Relaxed crystal structures

Ca2RhZn3 (R-3m), relaxed in r2SCAN+rVV10:
{"group": "R-3m", "cell": {"a": 5.355, "c": 13.27}, "sites": [["Ca", "6c", 0, 0, 0.3723], ["Rh", "3a", 0, 0, 0], ["Zn", "9d", 0.5, 0, 0.5]]}

BaRh2Zn3 (Cmcm), relaxed in r2SCAN+rVV10:
{"group": "Cmcm", "cell": {"a": 10.209, "b": 7.806, "c": 5.741}, "sites": [["Ba", "4c", 0, 0.1583, 0.25], ["Rh", "8e", 0.302, 0, 0], ["Zn", "4c", 0, 0.5672, 0.25], ["Zn", "8g", 0.201, 0.7712, 0.25]]}

BaRh2Zn3 (P6/mmm), relaxed in r2SCAN+rVV10:
{"group": "P6/mmm", "cell": {"a": 5.799, "c": 3.827}, "sites": [["Ba", "1a", 0, 0, 0], ["Rh", "2c", "1/3", "2/3", 0], ["Zn", "3g", 0.5, 0, 0.5]]}

CaZn (Pm-3m), relaxed in r2SCAN+rVV10:
{"group": "Pm-3m", "cell": {"a": 3.635}, "sites": [["Ca", "1a", 0, 0, 0], ["Zn", "1b", 0.5, 0.5, 0.5]]}

Zr2Zn3Al (Pmm2), relaxed in r2SCAN+rVV10:
{"group": "Pmm2", "cell": {"a": 3.22, "b": 4.288, "c": 7.417}, "sites": [["Zr", "1a", 0, 0, 0], ["Zr", "1b", 0, 0.5, 0.4959], ["Zn", "1c", 0.5, 0, 0.3306], ["Zn", "1c", 0.5, 0, 0.6616], ["Zn", "1d", 0.5, 0.5, 0.1671], ["Al", "1d", 0.5, 0.5, 0.8312]]}

Zr2Zn3Al (R-3m), relaxed in r2SCAN+rVV10:
{"group": "R-3m", "cell": {"a": 5.175, "c": 12.913}, "sites": [["Zr", "6c", 0, 0, 0.3725], ["Al", "3a", 0, 0, 0], ["Zn", "9d", 0.5, 0, 0.5]]}

Zr2Zn3Al (R-3m), relaxed in PBEsol:
{"group": "R-3m", "cell": {"a": 5.163, "c": 12.752}, "sites": [["Zr", "6c", 0, 0, 0.3739], ["Al", "3a", 0, 0, 0], ["Zn", "9d", 0.5, 0, 0.5]]}

Rh2AgZn3 (Cmmm), relaxed in r2SCAN+rVV10:
{"group": "Cmmm", "cell": {"a": 4.209, "b": 12.679, "c": 3.083}, "sites": [["Rh", "4i", 0, 0.3395, 0], ["Ag", "2a", 0, 0, 0], ["Zn", "2c", 0.5, 0, 0.5], ["Zn", "4j", 0, 0.1766, 0.5]]}

Ca2MgZn3 (R-3m), relaxed in r2SCAN+rVV10:
{"group": "R-3m", "cell": {"a": 5.675, "c": 13.687}, "sites": [["Ca", "6c", 0, 0, 0.3769], ["Mg", "3a", 0, 0, 0], ["Zn", "9d", 0.5, 0, 0.5]]}

Mg2NiZn3 (R-3m), relaxed in r2SCAN+rVV10:
{"group": "R-3m", "cell": {"a": 5.012, "c": 12.229}, "sites": [["Mg", "6c", 0, 0, 0.3715], ["Ni", "3a", 0, 0, 0], ["Zn", "9d", 0.5, 0, 0.5]]}

Mg2RhZn3 (R-3m), relaxed in r2SCAN+rVV10:
{"group": "R-3m", "cell": {"a": 5.024, "c": 12.747}, "sites": [["Mg", "6c", 0, 0, 0.369], ["Rh", "3a", 0, 0, 0], ["Zn", "9d", 0.5, 0, 0.5]]}
